Relaxed surfaces of NGd5 (C2/m)

Miller indices refer to the conventional cell with roughly a = 11.9 Å, b = 3.5 Å, c = 8.8 Å, beta = 119.5°. A slab's termination, or an adsorbate's site, needn't be the most stable one. Unless it was free, the lattice is the bulk crystal's, which may come from another functional.

A (31-2) slab (40 Gd and 8 N atoms), relaxed in r2SCAN+rVV10:
48
Lattice="11.354 0 0 0.1199 11.5073 0 0 0 23.3617" pbc="T T F"
Gd 9.294 1.013 7.843
Gd 7.83 4.63 7.829
Gd 3.677 6.767 7.843
Gd 2.212 10.384 7.829
N 0.02 0.034 7.928
Gd 5.646 0.002 7.918
Gd 4.734 3.625 7.866
N 5.757 5.788 7.928
Gd 11.383 5.756 7.918
Gd 10.471 9.379 7.866
Gd 1.159 2.161 8.045
Gd 6.895 7.915 8.045
Gd 6.849 2.257 10.308
Gd 10.305 3.378 10.314
Gd 1.232 8.011 10.308
Gd 4.688 9.132 10.314
Gd 0.096 0.042 10.379
Gd 3.337 1.103 10.409
N 1.137 2.231 10.396
Gd 5.833 5.796 10.379
Gd 9.074 6.856 10.409
N 6.874 7.984 10.396
Gd 2.209 4.449 10.521
Gd 7.946 10.202 10.521
Gd 1.23 2.301 12.84
Gd 6.967 8.055 12.84
Gd 8.96 0.954 12.983
Gd 4.487 3.372 13.048
N 2.301 4.519 12.965
Gd 0.102 5.647 12.953
Gd 3.343 6.708 12.983
Gd 10.224 9.126 13.048
N 8.038 10.273 12.965
Gd 5.839 11.401 12.953
Gd 7.943 4.493 13.054
Gd 2.326 10.246 13.054
Gd 2.28 4.588 15.316
Gd 8.017 10.342 15.316
Gd 3.409 0.994 15.444
N 9.036 0.962 15.434
N 3.419 6.715 15.434
Gd 9.146 6.748 15.444
Gd 6.963 2.12 15.533
Gd 10.058 3.125 15.496
Gd 5.499 5.737 15.519
Gd 1.346 7.874 15.533
Gd 4.441 8.878 15.496
Gd 11.236 11.49 15.519

A (111) slab (40 Gd and 8 N atoms), relaxed in r2SCAN+rVV10:
48
Lattice="9.6639 0 0 -4.418 11.8505 0 0 0 27.1374" pbc="T T F"
Gd 6.329 4.34 8.956
Gd 2.657 2.913 9.143
N 4.835 2.9 9.141
Gd -2.312 11.501 9.119
Gd 5.347 0.761 9.197
Gd 0.057 5.588 9.217
Gd 0.568 8.831 9.205
Gd 3.931 10.161 9.188
Gd 8.951 1.906 9.324
Gd -2.906 7.931 9.347
Gd 3.281 6.714 9.36
N 3.295 0.984 10.614
N 1.242 7.026 10.657
Gd 4.7 2.667 11.761
Gd 2.546 8.612 11.992
Gd 7.476 0.432 12.13
Gd 1.429 1.379 12.07
Gd 5.409 6.313 12.137
Gd -0.727 7.29 12.112
Gd 5.971 9.893 12.132
Gd -0.445 11.086 12.083
Gd -1.417 3.972 12.186
Gd 1.852 5.191 12.164
N -2.401 11.375 13.533
N -0.09 5.446 13.606
Gd 3.343 0.998 14.953
Gd 4.115 4.538 15.008
Gd 1.202 6.927 15.007
Gd -1.765 9.531 15.026
Gd 1.763 10.509 15.002
Gd 5.32 11.63 14.975
Gd 0.498 3.591 15.069
Gd -2.047 5.734 15.056
Gd 4.626 8.209 15.147
Gd 6.891 2.303 15.378
N -1.368 3.986 16.525
N 5.93 9.795 16.482
Gd 2.639 3.064 17.815
Gd 0.414 8.889 17.791
Gd 3.891 10.108 17.78
Gd 6.244 4.209 17.942
Gd 6.605 7.989 17.933
Gd -2.548 11.233 17.922
Gd -0.73 2.057 17.996
N 6.755 2.07 17.998
Gd -0.179 5.319 18.02
Gd 3.242 6.659 17.951
Gd 5.261 0.63 18.184

A (100) slab (10 Gd and 2 N atoms), relaxed in r2SCAN+rVV10:
12
Lattice="3.6075 0 0 0 8.9653 0 0 0 24.5719" pbc="T T F"
Gd 0 7.599 7.81
Gd 1.804 1.389 8.682
N 0 0.03 9.629
Gd 0 4.552 9.829
Gd 1.804 7.635 10.645
Gd 0 1.476 11.609
Gd 1.804 4.383 12.962
Gd 0 7.189 13.928
Gd 1.804 1.306 14.742
N 1.804 5.828 14.943
Gd 0 4.469 15.889
Gd 1.804 7.223 16.762

A (10-1) slab (20 Gd and 4 N atoms), relaxed in r2SCAN+rVV10:
24
Lattice="3.6075 0 0 0 10.7656 0 0 0 31.5389" pbc="T T F"
Gd 0 3.488 7.87
Gd 1.804 6.371 8.42
Gd 0 9.732 9.191
N 1.804 4.187 9.285
Gd 1.804 1.914 10.311
Gd 0 4.732 10.929
Gd 1.804 7.993 11.927
Gd 0 0.005 12.766
N 0 8.479 13.533
Gd 1.804 3.083 13.669
Gd 0 6.222 14.369
Gd 1.804 9.011 15.113
Gd 0 1.41 16.426
Gd 1.804 4.199 17.17
Gd 0 7.338 17.87
N 1.804 1.942 18.007
Gd 1.804 10.416 18.774
Gd 0 2.428 19.613
Gd 1.804 5.688 20.611
Gd 0 8.506 21.228
Gd 1.804 0.687 22.349
N 0 6.233 22.254
Gd 0 4.049 23.12
Gd 1.804 6.932 23.669

A (101) slab (30 Gd and 6 N atoms), relaxed in r2SCAN+rVV10:
36
Lattice="3.6075 0 0 0 18.4047 0 0 0 28.2769" pbc="T T F"
Gd 0 15.013 7.774
N 1.804 16.518 7.82
Gd 0 3.7 7.942
Gd 0 7.241 7.889
Gd 0 18.209 7.917
Gd 0 11.081 7.986
Gd 1.804 1.776 10.342
Gd 1.804 9.339 10.251
N 0 11.027 10.256
Gd 1.804 16.574 10.313
Gd 1.804 12.721 10.368
Gd 1.804 5.525 10.459
Gd 0 11.03 12.722
Gd 0 3.85 12.819
N 1.804 5.501 12.881
Gd 0 7.175 12.905
Gd 0 14.688 12.881
Gd 0 0.006 12.988
Gd 1.804 5.501 15.289
N 0 0.005 15.396
Gd 1.804 9.22 15.396
Gd 1.804 16.735 15.371
Gd 1.804 1.655 15.458
Gd 1.804 12.88 15.554
Gd 0 18.385 17.818
Gd 0 3.73 17.934
Gd 0 11.188 17.908
Gd 0 7.336 17.964
N 1.804 12.882 18.02
Gd 0 14.57 18.024
Gd 1.804 1.805 20.336
Gd 1.804 12.829 20.29
Gd 1.804 5.701 20.36
Gd 1.804 16.669 20.388
N 0 7.391 20.458
Gd 1.804 8.896 20.503

A (20-1) slab (20 Gd and 4 N atoms), relaxed in r2SCAN+rVV10 with the first 6 atoms held:
24
Lattice="3.6075 0 0 0 15.6719 0 0 0 27.2881" pbc="T T F"
Gd 0 7.393 12.268
Gd 1.804 15.229 12.268
Gd 1.804 4.485 13.644
Gd 0 12.321 13.644
Gd 0 1.576 15.02
Gd 1.804 9.412 15.02
Gd 0 3.583 7.891
Gd 1.804 0.528 9.045
Gd 0 8.047 9.07
Gd 0 13.4 10.013
Gd 1.804 5.354 10.263
N 0 0.001 10.628
N 1.804 7.812 10.581
Gd 1.804 10.148 11.193
Gd 0 2.366 11.259
Gd 1.804 14.439 16.028
Gd 0 6.658 16.095
N 1.804 1.131 16.66
N 0 8.994 16.707
Gd 0 11.451 17.025
Gd 1.804 3.404 17.275
Gd 0 0.604 18.243
Gd 1.804 8.759 18.219
Gd 1.804 13.22 19.398

A (001) slab (20 Gd and 4 N atoms), relaxed in r2SCAN+rVV10:
24
Lattice="3.6075 0 0 0 12.1219 0 0 0 30.7755" pbc="T T F"
Gd 1.804 8.373 7.978
Gd 0 5.56 9.284
Gd 1.804 11.564 9.483
Gd 1.804 3.061 10.761
Gd 0 9.109 10.952
N 0 4.548 11.422
N 1.804 10.665 11.602
Gd 1.804 6.044 12.2
Gd 0 0.039 12.362
Gd 0 3.581 13.702
Gd 1.804 9.659 13.82
Gd 0 6.847 15.327
Gd 1.804 0.881 15.45
Gd 0 10.192 16.958
Gd 1.804 4.148 17.076
Gd 1.804 7.69 18.416
Gd 0 1.685 18.578
N 0 9.185 19.175
N 1.804 3.181 19.356
Gd 1.804 10.742 19.826
Gd 0 4.667 20.016
Gd 0 8.286 21.295
Gd 1.804 2.169 21.493
Gd 0 11.476 22.799

A (40-5) slab (60 Gd and 12 N atoms), relaxed in r2SCAN+rVV10 with the first 26 atoms held:
72
Lattice="3.6075 0 0 0 52.2605 0 0 0 26.093" pbc="T T F"
N 1.804 25.308 11.261
N 0 51.438 11.261
Gd 0 13.921 11.575
Gd 1.804 40.051 11.575
Gd 1.804 16.804 11.857
Gd 0 42.934 11.857
Gd 0 20 12.154
Gd 1.804 46.13 12.154
Gd 1.804 23.196 12.451
Gd 0 49.327 12.451
Gd 0 26.079 12.732
Gd 1.804 52.209 12.732
N 1.804 14.692 13.046
N 0 40.822 13.046
Gd 0 3.304 13.361
Gd 1.804 29.434 13.361
Gd 1.804 6.187 13.642
Gd 0 32.317 13.642
Gd 0 9.383 13.939
Gd 1.804 35.514 13.939
Gd 1.804 12.58 14.236
Gd 0 38.71 14.236
Gd 0 15.463 14.518
Gd 1.804 41.593 14.518
N 1.804 4.075 14.832
N 0 30.205 14.832
Gd 1.804 37.752 8.136
Gd 1.804 8.773 8.197
Gd 0 11.709 8.222
Gd 0 34.828 8.192
Gd 1.804 15.012 8.663
Gd 0 40.956 8.688
Gd 1.804 44.206 8.914
Gd 0 18.183 9.016
Gd 0 47.328 9.275
Gd 1.804 21.131 9.371
N 1.804 35.815 9.446
N 0 9.728 9.473
Gd 0 24.549 9.813
N 1.804 46.158 9.833
Gd 1.804 50.756 9.814
Gd 0 1.318 10.112
Gd 1.804 27.41 10.094
Gd 1.804 4.596 10.349
Gd 0 30.707 10.35
Gd 0 7.672 10.861
Gd 1.804 33.793 10.87
Gd 0 36.703 10.915
Gd 1.804 10.577 10.965
Gd 0 44.936 15.129
Gd 1.804 18.809 15.18
Gd 0 21.719 15.222
Gd 1.804 47.842 15.231
Gd 1.804 24.806 15.742
Gd 0 50.917 15.744
Gd 1.804 1.935 15.981
Gd 0 28.104 15.998
Gd 0 4.758 16.279
N 0 9.356 16.261
Gd 1.804 30.964 16.28
N 0 19.699 16.648
N 1.804 45.786 16.62
Gd 0 34.383 16.722
Gd 1.804 8.186 16.818
Gd 1.804 37.331 17.077
Gd 0 11.308 17.179
Gd 1.804 14.561 17.405
Gd 0 40.503 17.43
Gd 1.804 20.688 17.901
Gd 1.804 43.806 17.873
Gd 0 46.743 17.895
Gd 0 17.765 17.963

A (20-1) slab (20 Gd and 4 N atoms), relaxed in r2SCAN+rVV10 with the first 10 atoms held:
24
Lattice="3.6075 0 0 0 15.6719 0 0 0 25.912" pbc="T T F"
N 0 0 10.667
N 1.804 7.836 10.667
Gd 0 2.355 11.242
Gd 1.804 10.191 11.242
Gd 0 7.393 12.268
Gd 1.804 15.229 12.268
Gd 1.804 4.485 13.644
Gd 0 12.321 13.644
Gd 0 1.576 15.02
Gd 1.804 9.412 15.02
Gd 0 3.445 7.893
Gd 1.804 11.281 7.893
Gd 1.804 0.354 9.058
Gd 0 8.19 9.058
Gd 1.804 5.422 10.201
Gd 0 13.258 10.201
Gd 0 6.593 15.935
Gd 1.804 14.429 15.935
N 1.804 1.11 16.657
N 0 8.946 16.657
Gd 1.804 3.452 17.279
Gd 0 11.288 17.279
Gd 0 0.571 18.143
Gd 1.804 8.407 18.143

A (40-5) slab (60 Gd and 12 N atoms), relaxed in r2SCAN+rVV10 with the first 28 atoms held:
72
Lattice="3.6075 0 0 0 52.2605 0 0 0 25.7788" pbc="T T F"
Gd 0 16.285 10.947
Gd 1.804 42.415 10.947
N 1.804 4.897 11.261
N 0 31.027 11.261
Gd 1.804 19.64 11.575
Gd 0 45.77 11.575
Gd 0 22.523 11.857
Gd 1.804 48.653 11.857
Gd 1.804 25.719 12.154
Gd 0 51.849 12.154
Gd 1.804 2.785 12.451
Gd 0 28.916 12.451
Gd 0 5.668 12.732
Gd 1.804 31.798 12.732
N 0 20.411 13.046
N 1.804 46.541 13.046
Gd 1.804 9.023 13.361
Gd 0 35.154 13.361
Gd 0 11.906 13.642
Gd 1.804 38.037 13.642
Gd 1.804 15.103 13.939
Gd 0 41.233 13.939
Gd 0 18.299 14.236
Gd 1.804 44.429 14.236
Gd 1.804 21.182 14.518
Gd 0 47.312 14.518
N 0 9.794 14.832
N 1.804 35.925 14.832
Gd 0 14.454 8.197
Gd 1.804 17.384 8.192
Gd 1.804 40.585 8.197
Gd 0 43.515 8.192
Gd 0 20.6 8.672
Gd 1.804 46.73 8.672
Gd 1.804 23.797 8.918
Gd 0 49.927 8.918
Gd 1.804 0.801 9.277
Gd 0 26.932 9.277
N 1.804 15.42 9.462
N 0 41.55 9.462
Gd 0 4.221 9.814
N 1.804 25.759 9.83
Gd 1.804 30.351 9.814
N 0 51.89 9.83
Gd 1.804 7.043 10.112
Gd 0 33.173 10.112
Gd 0 10.313 10.355
Gd 1.804 36.443 10.355
Gd 1.804 13.386 10.867
Gd 0 39.516 10.867
Gd 0 24.532 15.128
Gd 1.804 50.662 15.128
Gd 0 1.31 15.231
Gd 1.804 27.44 15.231
Gd 1.804 4.404 15.745
Gd 0 30.534 15.745
Gd 0 7.696 15.998
Gd 1.804 33.826 15.998
Gd 1.804 10.555 16.28
Gd 0 36.685 16.28
N 1.804 25.383 16.62
N 0 51.513 16.62
Gd 0 13.973 16.729
Gd 1.804 40.103 16.729
Gd 1.804 16.92 17.079
Gd 0 43.05 17.079
Gd 0 20.098 17.43
Gd 1.804 46.228 17.43
Gd 1.804 0.203 17.896
Gd 1.804 23.398 17.871
Gd 0 26.334 17.896
Gd 0 49.528 17.871
